Relaxed surfaces of Ca13Al14 (C2/m)

Miller indices refer to the conventional cell with roughly a = 15.5 Å, b = 9.8 Å, c = 9.7 Å, beta = 108.2°. A slab's termination, or an adsorbate's site, needn't be the most stable one. Unless it was free, the lattice is the bulk crystal's, which may come from another functional.

A (10-1) slab with Ca26 beyond the crystal's formula (56 Al and 78 Ca atoms), relaxed in r2SCAN:
134
Lattice="15.4442 0 0 0 19.62 0 0 0 28.8175" pbc="T T F"
Ca 15.198 0 7.308
Ca 4.882 4.972 8.591
Ca 4.881 14.647 8.601
Ca 2.568 2.016 8.706
Ca 2.559 17.594 8.708
Ca 2.476 7.825 8.756
Ca 2.468 11.803 8.757
Ca 8.267 9.82 9.357
Ca 8.229 19.61 9.364
Ca 10.632 2.856 9.639
Ca 10.632 16.754 9.648
Ca 10.6 6.93 9.656
Ca 10.599 12.7 9.666
Ca 14.079 7.9 10.123
Ca 14.074 11.721 10.13
Ca 14.07 1.959 10.196
Ca 14.068 17.659 10.2
Ca 0.9 4.893 10.272
Ca 0.901 14.726 10.285
Al 1.054 -0.001 10.577
Al 1.066 9.811 10.685
Ca 6.734 2.79 10.956
Ca 6.736 7.052 10.991
Ca 6.741 12.584 11.011
Ca 6.74 16.815 10.976
Al 12.948 4.923 11.072
Al 12.939 14.698 11.087
Al 11.489 -0.002 11.247
Ca 4.204 9.821 11.181
Al 11.486 9.812 11.172
Ca 4.204 19.608 11.182
Al 3.762 3.578 11.268
Al 3.765 6.253 11.287
Al 3.766 13.367 11.304
Al 3.763 16.041 11.285
Al 1.522 2.229 12.023
Al 1.529 7.571 12.045
Al 1.521 17.391 12.028
Al 9.272 1.4 12.075
Al 9.273 8.42 12.088
Al 9.273 11.203 12.093
Al 1.529 12.048 12.052
Al 9.272 18.216 12.08
Ca 9.333 4.905 12.248
Ca 9.349 14.716 12.28
Al 14.758 3.613 12.781
Al 14.747 6.238 12.755
Al 14.751 13.382 12.758
Al 14.761 16.006 12.784
Al 7.051 19.615 12.929
Al 5.537 4.911 13.026
Al 7.052 9.814 12.964
Al 5.533 14.709 13.057
Ca 14.274 0.006 13.209
Ca 14.275 9.805 13.194
Ca 11.824 2.733 13.374
Ca 11.82 7.096 13.375
Ca 11.826 12.513 13.378
Ca 11.832 16.899 13.378
Al 1.993 0.002 13.488
Al 1.998 9.806 13.525
Ca 2.232 4.911 13.845
Ca 2.223 14.71 13.864
Ca 4.429 2.023 14.098
Ca 4.435 7.791 14.121
Ca 4.438 11.825 14.132
Ca 4.433 17.6 14.11
Ca 7.826 2.89 14.685
Ca 7.829 6.924 14.697
Ca 7.835 12.691 14.719
Ca 7.831 16.735 14.707
Ca 10.041 0.005 14.953
Ca 10.032 9.804 14.972
Al 10.266 4.909 15.293
Al 10.271 14.713 15.33
Ca 0.437 2.202 15.44
Ca 0.444 7.619 15.442
Ca 0.439 11.982 15.444
Ca 0.432 17.436 15.439
Ca 13.433 4.91 15.624
Ca 13.434 14.709 15.609
Al 6.731 0.006 15.76
Al 6.727 9.804 15.792
Al 5.212 4.901 15.853
Al 5.213 14.72 15.889
Al 12.95 11.102 16.036
Al 12.946 18.329 16.034
Al 12.957 1.333 16.059
Al 12.961 8.477 16.062
Ca 2.915 -0.001 16.538
Ca 2.931 9.81 16.57
Al 2.991 3.512 16.725
Al 2.99 6.295 16.729
Al 2.992 13.315 16.742
Al 2.991 16.119 16.738
Al 10.734 2.667 16.766
Al 10.734 7.144 16.773
Al 10.742 12.486 16.794
Al 10.743 16.944 16.789
Al 8.498 1.348 17.514
Al 8.499 8.462 17.53
Al 8.501 11.137 17.549
Al 8.501 18.294 17.533
Al 0.777 4.903 17.646
Ca 8.06 4.894 17.636
Al 0.774 14.717 17.571
Ca 8.06 14.727 17.636
Al 14.769 0.017 17.731
Al 14.76 9.792 17.746
Ca 5.522 2.131 17.806
Ca 5.528 7.663 17.827
Ca 5.524 17.52 17.842
Ca 5.53 11.925 17.861
Al 11.198 4.904 18.132
Al 11.21 14.716 18.241
Ca 11.364 9.822 18.545
Ca 11.363 19.609 18.533
Ca 13.638 12.756 18.622
Ca 13.64 16.676 18.617
Ca 13.634 2.994 18.688
Ca 13.629 6.815 18.694
Ca 1.665 2.015 19.151
Ca 1.664 7.785 19.161
Ca 1.631 11.859 19.178
Ca 1.632 17.581 19.169
Ca 3.997 4.895 19.461
Ca 4.035 14.725 19.454
Ca 9.796 2.912 20.06
Ca 9.788 6.89 20.061
Ca 9.696 12.699 20.112
Ca 9.704 16.741 20.11
Ca 7.383 0.068 20.216
Ca 7.382 9.743 20.227
Ca 12.51 14.715 21.509

A (10-1) slab with Al12Ca37 beyond the crystal's formula (54 Al and 76 Ca atoms), relaxed in r2SCAN:
130
Lattice="15.4442 0 0 0 19.62 0 0 0 26.7694" pbc="T T F"
Ca 10.943 9.807 7.577
Ca 11.146 0.006 7.66
Ca 8.703 2.895 7.821
Ca 8.688 6.839 7.785
Ca 8.663 12.766 7.78
Ca 8.68 16.744 7.821
Ca 14.252 4.995 8.249
Ca 14.364 14.631 8.265
Ca 1.105 2.159 8.41
Ca 1.162 17.482 8.439
Ca 1.357 7.751 8.583
Ca 1.397 11.859 8.595
Ca 4.823 2.948 9.128
Ca 4.841 6.792 9.115
Ca 4.852 12.819 9.154
Ca 4.841 16.665 9.155
Ca 7.112 9.796 9.279
Ca 7.188 0.018 9.403
Al 7.246 4.869 9.717
Al 7.257 14.749 9.733
Ca 12.829 2.252 9.933
Ca 12.905 11.915 9.948
Ca 12.847 17.354 9.918
Ca 12.886 7.724 9.96
Al 3.734 9.799 10.015
Al 2.222 4.879 10.11
Al 2.255 14.738 10.143
Ca 10.36 14.679 10.221
Ca 10.327 4.938 10.277
Al 9.929 8.476 10.307
Al 9.939 11.143 10.305
Al 9.962 18.278 10.347
Al 9.956 1.345 10.351
Al 15.407 3.534 10.958
Al 15.416 6.304 10.988
Al 0.019 13.313 11.016
Al 0.005 16.092 10.985
Al 7.728 7.105 11.092
Al 7.718 12.481 11.065
Ca 15.259 19.606 11.091
Al 7.776 2.695 11.181
Ca 0.098 9.822 11.181
Al 7.755 16.964 11.151
Al 5.563 1.36 11.829
Al 5.514 8.46 11.761
Al 5.511 11.091 11.753
Al 5.544 18.342 11.802
Al 13.227 4.943 11.941
Al 13.253 14.677 11.925
Al 11.724 9.822 12.028
Al 11.814 19.609 11.975
Ca 2.537 2.099 12.157
Ca 5.038 4.805 12.159
Ca 5.035 14.814 12.201
Ca 2.575 17.504 12.239
Ca 2.562 7.6 12.268
Ca 2.607 12.005 12.33
Al 8.195 14.699 12.567
Al 8.2 4.924 12.672
Ca 8.439 0.018 12.926
Ca 8.404 9.797 12.887
Ca 10.664 2.869 13.148
Ca 10.64 6.967 13.146
Ca 10.636 12.686 13.131
Ca 10.662 16.722 13.13
Ca 14.016 2.036 13.622
Ca 14.018 7.803 13.639
Ca 14.044 11.839 13.639
Ca 14.04 17.558 13.624
Ca 0.797 4.887 13.844
Ca 0.832 14.728 13.883
Al 1.036 19.601 14.097
Al 1.041 9.826 14.203
Ca 6.629 12.52 14.439
Ca 6.661 7.021 14.531
Ca 6.674 16.925 14.501
Ca 4.198 0.1 14.611
Ca 6.699 2.806 14.613
Ca 4.201 9.711 14.568
Al 12.956 14.703 14.741
Al 12.867 4.916 14.795
Al 11.427 9.848 14.844
Al 11.453 19.582 14.829
Al 3.673 3.545 14.94
Al 3.692 6.183 14.967
Al 3.725 13.434 15.017
Al 3.722 16.065 15.009
Al 1.46 2.21 15.588
Al 1.481 7.561 15.618
Ca 9.138 14.703 15.589
Ca 9.421 4.919 15.678
Al 1.518 12.044 15.704
Al 1.508 17.42 15.678
Al 9.273 1.371 15.812
Al 9.231 8.433 15.784
Al 9.217 11.212 15.753
Al 9.264 18.221 15.782
Al 14.724 3.56 16.418
Al 14.718 6.247 16.423
Ca 14.32 9.846 16.549
Al 14.742 13.382 16.465
Al 14.751 16.049 16.462
Ca 14.353 19.587 16.493
Al 6.981 9.787 16.626
Al 7.014 0.026 16.66
Ca 11.851 2.653 16.836
Ca 11.775 12.61 16.821
Al 5.502 14.726 16.754
Ca 11.794 16.801 16.81
Ca 11.833 7.171 16.851
Al 1.979 9.776 17.037
Al 1.99 0.036 17.053
Ca 2.048 4.887 17.366
Ca 2.124 14.729 17.491
Ca 4.413 1.957 17.641
Ca 4.395 7.86 17.614
Ca 4.384 11.706 17.616
Ca 4.395 17.732 17.654
Ca 7.839 12.665 18.174
Ca 7.879 16.774 18.186
Ca 8.074 7.043 18.33
Ca 8.131 2.746 18.36
Ca 10.317 9.894 18.504
Ca 10.428 19.53 18.521
Ca 0.533 2.01 18.949
Ca 0.556 7.781 18.948
Ca 0.573 11.759 18.99
Ca 0.548 17.686 18.985
Ca 13.534 4.899 19.11
Ca 13.737 14.717 19.193

A (10-1) slab with Ca14 beyond the crystal's formula (28 Al and 40 Ca atoms), relaxed in r2SCAN:
68
Lattice="9.81 0 0 0 15.4442 0 0 0 26.7694" pbc="T T F"
Ca 0 14.372 6.903
Ca 0 10.685 7.547
Ca 2.989 8.63 7.83
Ca 6.821 8.63 7.83
Ca 4.905 14.735 8.106
Ca 2.01 1.584 8.609
Ca 7.8 1.584 8.609
Ca 2.998 4.933 9.165
Ca 6.812 4.933 9.165
Ca 0 7.12 9.325
Al 4.905 7.281 9.82
Ca 2.171 12.861 9.774
Ca 7.639 12.861 9.774
Al 0 3.833 10.067
Al 4.905 2.274 10.171
Al 1.344 9.925 10.342
Al 8.466 9.925 10.342
Ca 4.905 10.374 10.272
Al 3.513 -0.001 10.956
Al 6.297 -0.001 10.956
Ca 0 15.417 11.052
Al 2.675 7.743 11.159
Al 7.135 7.743 11.159
Al 1.311 5.535 11.817
Al 8.499 5.535 11.817
Al 4.905 13.249 11.922
Al 0 11.768 11.969
Ca 4.905 5.042 12.214
Ca 2.159 2.559 12.278
Ca 7.651 2.559 12.278
Al 4.905 8.227 12.641
Ca 0 8.435 12.933
Ca 2.877 10.655 13.17
Ca 6.933 10.655 13.17
Ca 2.028 14.025 13.6
Ca 7.782 14.025 13.6
Ca 4.905 0.801 13.836
Al 0 1.009 14.129
Ca 2.746 6.677 14.491
Ca 7.064 6.677 14.491
Ca 0 4.194 14.555
Al 0 11.431 14.848
Al 4.905 12.912 14.8
Al 3.594 3.701 14.953
Al 6.216 3.701 14.953
Al 2.23 1.493 15.611
Al 7.58 1.493 15.611
Ca 4.905 9.263 15.718
Al 1.392 9.237 15.813
Al 8.418 9.237 15.813
Al 3.561 14.755 16.427
Al 6.249 14.755 16.427
Ca 0 14.306 16.498
Al 0 6.962 16.599
Al 4.905 5.403 16.702
Al 0 1.955 16.95
Ca 2.734 11.819 16.996
Ca 7.076 11.819 16.996
Ca 4.905 2.116 17.445
Ca 1.907 4.303 17.605
Ca 7.903 4.303 17.605
Ca 2.895 7.652 18.16
Ca 6.915 7.652 18.16
Ca 0 9.945 18.664
Ca 1.916 0.606 18.939
Ca 7.894 0.606 18.939
Ca 4.905 13.996 19.223
Ca 4.905 10.308 19.866

A (10-1) slab with Ca4 beyond the crystal's formula (42 Al and 43 Ca atoms), relaxed in r2SCAN:
85
Lattice="9.81 0 0 0 15.4442 0 0 0 29.3666" pbc="T T F"
Ca 2.074 4.442 7.673
Ca 7.736 4.442 7.673
Ca 3.022 7.838 8.259
Ca 6.788 7.838 8.259
Ca 0 10.273 8.366
Ca 2.197 0.512 8.845
Ca 7.613 0.512 8.845
Al 4.905 10.092 8.94
Al 0 6.846 8.991
Ca 4.905 13.135 9.006
Al 1.335 13.047 9.289
Al 8.475 13.047 9.289
Al 4.905 5.31 9.351
Al 3.536 3.029 10.058
Al 6.274 3.029 10.058
Al 2.666 10.814 10.091
Al 7.144 10.814 10.091
Ca 0 3.031 10.177
Al 1.311 8.6 10.779
Al 8.499 8.6 10.779
Al 4.905 0.807 10.914
Al 0 14.858 10.991
Ca 2.119 5.617 11.32
Ca 7.691 5.617 11.32
Ca 4.905 7.995 11.313
Al 4.905 11.225 11.543
Ca 0 11.509 11.86
Ca 2.919 13.704 12.033
Ca 6.891 13.704 12.033
Ca 2.003 1.609 12.644
Ca 7.807 1.609 12.644
Ca 4.905 3.944 12.855
Al 0 4.058 13.249
Ca 2.731 9.716 13.476
Ca 7.079 9.716 13.476
Al 4.905 0.511 13.724
Ca 0 7.248 13.667
Al 0 14.462 13.79
Al 3.581 6.752 14.046
Al 6.229 6.752 14.046
Al 2.21 4.542 14.683
Al 7.6 4.542 14.683
Al 1.41 12.264 14.683
Ca 4.905 12.264 14.683
Al 8.4 12.264 14.683
Al 3.581 2.331 15.321
Al 6.229 2.331 15.321
Al 4.905 8.572 15.643
Al 0 10.065 15.576
Ca 0 1.835 15.7
Ca 2.731 14.812 15.89
Ca 7.079 14.812 15.89
Al 0 5.026 16.117
Ca 4.905 5.139 16.512
Ca 2.003 7.475 16.722
Ca 7.807 7.475 16.722
Ca 2.919 10.823 17.334
Ca 6.891 10.823 17.334
Ca 0 13.019 17.507
Al 4.905 13.303 17.823
Ca 2.119 3.466 18.046
Ca 7.691 3.466 18.046
Ca 4.905 1.088 18.053
Al 0 9.669 18.375
Al 4.905 8.277 18.452
Al 1.311 0.483 18.587
Al 8.499 0.483 18.587
Ca 0 6.052 19.189
Al 3.536 6.055 19.308
Al 6.274 6.055 19.308
Al 2.666 13.714 19.275
Al 7.144 13.714 19.275
Al 4.905 3.773 20.015
Al 1.335 11.481 20.078
Al 8.475 11.481 20.078
Al 0 2.238 20.376
Ca 4.905 11.393 20.361
Al 4.905 14.435 20.427
Ca 2.197 8.571 20.521
Ca 7.613 8.571 20.521
Ca 0 14.254 21
Ca 3.022 1.246 21.108
Ca 6.788 1.246 21.108
Ca 2.074 4.642 21.693
Ca 7.736 4.642 21.693

A (10-1) slab with Ca2 beyond the crystal's formula (42 Al and 41 Ca atoms), relaxed in r2SCAN:
83
Lattice="9.81 0 0 0 15.4442 0 0 0 29.7487" pbc="T T F"
Ca 0 9.464 7.503
Ca 1.923 13.612 8.535
Ca 7.887 13.612 8.535
Ca 4.905 0.871 8.588
Ca 2.567 6.599 9.045
Ca 7.243 6.599 9.045
Al 0 0.603 9.134
Ca 0 3.705 9.103
Al 3.568 3.685 9.454
Al 6.242 3.685 9.454
Al 4.905 13.102 9.452
Ca 4.905 9.675 9.75
Al 0 11.454 9.903
Al 1.47 9.243 10.213
Al 8.34 9.243 10.213
Al 2.208 1.488 10.284
Al 7.602 1.488 10.284
Al 4.905 5.486 11.105
Al 0 7.042 11.078
Al 3.565 14.774 11.072
Al 6.245 14.774 11.072
Ca 2.812 11.772 11.636
Ca 6.998 11.772 11.636
Ca 0 14.152 11.594
Al 0 1.933 11.741
Ca 4.905 2.185 12.065
Ca 1.968 4.437 12.183
Ca 7.842 4.437 12.183
Ca 2.984 7.851 12.665
Ca 6.826 7.851 12.665
Ca 0 10.151 12.998
Al 4.905 10.248 13.421
Ca 2.163 0.47 13.729
Ca 7.647 0.47 13.729
Al 0 6.752 13.834
Al 4.905 5.196 13.92
Ca 4.905 13.468 13.93
Al 1.332 12.956 14.325
Al 8.478 12.956 14.325
Ca 0 3.028 14.874
Al 3.498 3.028 14.874
Al 6.312 3.028 14.874
Al 2.722 10.75 14.874
Al 7.088 10.75 14.874
Al 1.332 8.544 15.423
Al 8.478 8.544 15.423
Al 4.905 0.86 15.829
Ca 4.905 8.032 15.818
Al 0 14.748 15.915
Ca 2.163 5.586 16.02
Ca 7.647 5.586 16.02
Al 4.905 11.251 16.327
Ca 0 11.349 16.75
Ca 2.984 13.649 17.084
Ca 6.826 13.649 17.084
Ca 1.968 1.619 17.566
Ca 7.842 1.619 17.566
Ca 4.905 3.87 17.684
Al 0 4.123 18.008
Ca 2.812 9.728 18.113
Ca 6.998 9.728 18.113
Ca 0 7.348 18.155
Al 4.905 0.57 18.644
Al 3.565 6.725 18.677
Al 6.245 6.725 18.677
Al 0 14.458 18.67
Al 2.208 4.568 19.465
Al 7.602 4.568 19.465
Al 1.47 12.256 19.536
Al 8.34 12.256 19.536
Al 0 10.046 19.846
Ca 4.905 11.825 19.999
Al 3.568 2.371 20.295
Al 6.242 2.371 20.295
Al 4.905 8.397 20.297
Ca 0 2.351 20.646
Al 0 5.453 20.615
Ca 2.567 14.901 20.703
Ca 7.243 14.901 20.703
Ca 4.905 5.185 21.161
Ca 1.923 7.887 21.214
Ca 7.887 7.887 21.214
Ca 0 12.036 22.246

A (10-1) slab with Ca2 beyond the crystal's formula (42 Al and 41 Ca atoms), relaxed in r2SCAN:
83
Lattice="9.81 0 0 0 15.4442 0 0 0 29.3666" pbc="T T F"
Ca 7.512 4.517 7.676
Ca 2.94 7.44 8.3
Ca 6.757 7.879 8.308
Ca 0.006 10.196 8.384
Ca 2.269 0.448 8.906
Ca 7.622 0.493 8.869
Al 4.74 9.99 8.946
Ca 4.906 13.052 8.987
Al 9.674 6.865 9.116
Al 1.295 13.008 9.283
Al 8.431 12.991 9.275
Al 4.969 5.297 9.563
Ca 0.141 3.261 9.927
Al 3.53 3.086 10
Al 6.276 2.996 10.058
Al 7.065 10.758 10.054
Al 2.608 10.816 10.162
Al 1.29 8.561 10.796
Al 8.45 8.611 10.846
Al 4.898 0.808 10.887
Al 9.802 14.798 10.974
Ca 2.144 5.618 11.407
Ca 7.713 5.595 11.377
Ca 4.891 7.983 11.354
Al 4.872 11.205 11.557
Ca 9.771 11.467 11.866
Ca 2.911 13.696 12.029
Ca 6.872 13.682 12.018
Ca 1.987 1.636 12.547
Ca 7.876 1.612 12.564
Ca 4.914 3.965 12.848
Al 0.018 4.05 13.216
Ca 2.719 9.704 13.505
Ca 7.055 9.715 13.515
Al 4.911 0.519 13.672
Ca 9.791 7.252 13.702
Al 0 14.444 13.768
Al 3.578 6.76 14.112
Al 6.228 6.754 14.09
Al 7.62 4.533 14.664
Al 2.19 4.55 14.703
Al 1.408 12.265 14.68
Ca 4.905 12.264 14.683
Al 8.402 12.263 14.687
Al 3.582 2.33 15.276
Al 6.232 2.324 15.254
Al 0 10.083 15.599
Ca 0.019 1.832 15.664
Al 4.899 8.564 15.695
Ca 2.755 14.813 15.852
Ca 7.091 14.824 15.861
Al 9.792 5.034 16.151
Ca 4.896 5.118 16.518
Ca 7.823 7.447 16.82
Ca 1.934 7.471 16.802
Ca 2.938 10.845 17.348
Ca 6.899 10.832 17.337
Ca 0.039 13.061 17.5
Al 4.938 13.323 17.81
Ca 4.919 1.1 18.012
Ca 2.097 3.488 17.989
Ca 7.666 3.466 17.959
Al 0.008 9.73 18.393
Al 1.36 0.472 18.521
Al 4.912 8.275 18.48
Al 8.52 0.523 18.57
Al 7.202 13.712 19.204
Al 3.534 6.087 19.309
Al 2.745 13.769 19.312
Ca 9.669 5.822 19.44
Al 6.28 5.997 19.367
Al 4.841 3.786 19.804
Al 1.379 11.537 20.092
Al 8.515 11.52 20.084
Al 0.136 2.218 20.25
Ca 4.904 11.476 20.38
Al 5.07 14.538 20.421
Ca 2.188 8.59 20.497
Ca 7.541 8.636 20.461
Ca 9.804 14.332 20.983
Ca 3.053 1.204 21.059
Ca 6.87 1.644 21.066
Ca 2.298 4.566 21.691

A (10-1) slab (42 Al and 39 Ca atoms), relaxed in r2SCAN:
81
Lattice="9.81 0 0 0 15.4442 0 0 0 28.2683" pbc="T T F"
Ca 1.95 10.651 7.847
Ca 7.86 10.651 7.847
Ca 4.905 13.313 7.86
Ca 0 0.711 8.418
Ca 2.661 3.601 8.388
Ca 7.149 3.601 8.388
Al 0 13.066 8.371
Al 3.566 0.677 8.716
Al 6.244 0.677 8.716
Al 4.905 10.106 8.73
Ca 4.905 6.713 8.999
Al 0 8.453 9.232
Al 1.402 6.258 9.38
Al 8.408 6.258 9.38
Al 2.208 13.915 9.547
Al 7.602 13.915 9.547
Al 0 4.015 10.296
Al 4.905 2.443 10.42
Al 3.567 11.773 10.356
Al 6.243 11.773 10.356
Ca 0 11.158 10.847
Ca 2.806 8.768 10.901
Ca 7.004 8.768 10.901
Al 0 14.359 11.012
Ca 4.905 14.614 11.333
Ca 1.97 1.412 11.463
Ca 7.84 1.412 11.463
Ca 2.986 4.831 11.901
Ca 6.824 4.831 11.901
Ca 0 7.142 12.29
Al 4.905 7.228 12.657
Ca 2.155 12.888 13.003
Ca 7.655 12.888 13.003
Al 0 3.725 13.055
Al 4.905 2.166 13.204
Ca 4.905 10.445 13.198
Al 1.33 9.936 13.599
Al 8.48 9.936 13.599
Ca 0 0 14.134
Al 3.495 0 14.134
Al 6.315 0 14.134
Al 2.727 7.722 14.134
Al 7.083 7.722 14.134
Al 1.33 5.508 14.669
Al 8.48 5.508 14.669
Ca 4.905 4.999 15.071
Al 4.905 13.278 15.064
Al 0 11.719 15.213
Ca 2.155 2.556 15.265
Ca 7.655 2.556 15.265
Al 4.905 8.216 15.611
Ca 0 8.303 15.978
Ca 2.986 10.613 16.368
Ca 6.824 10.613 16.368
Ca 1.97 14.033 16.806
Ca 7.84 14.033 16.806
Ca 4.905 0.83 16.935
Al 0 1.085 17.256
Ca 0 4.286 17.422
Ca 2.806 6.676 17.368
Ca 7.004 6.676 17.368
Al 4.905 13.002 17.849
Al 3.567 3.672 17.913
Al 6.243 3.672 17.913
Al 0 11.429 17.973
Al 2.208 1.529 18.721
Al 7.602 1.529 18.721
Al 1.402 9.187 18.889
Al 8.408 9.187 18.889
Al 0 6.991 19.037
Ca 4.905 8.731 19.269
Al 4.905 5.338 19.539
Al 3.566 14.767 19.553
Al 6.244 14.767 19.553
Ca 0 14.733 19.85
Al 0 2.379 19.898
Ca 2.661 11.843 19.88
Ca 7.149 11.843 19.88
Ca 4.905 2.132 20.409
Ca 1.95 4.793 20.422
Ca 7.86 4.793 20.422
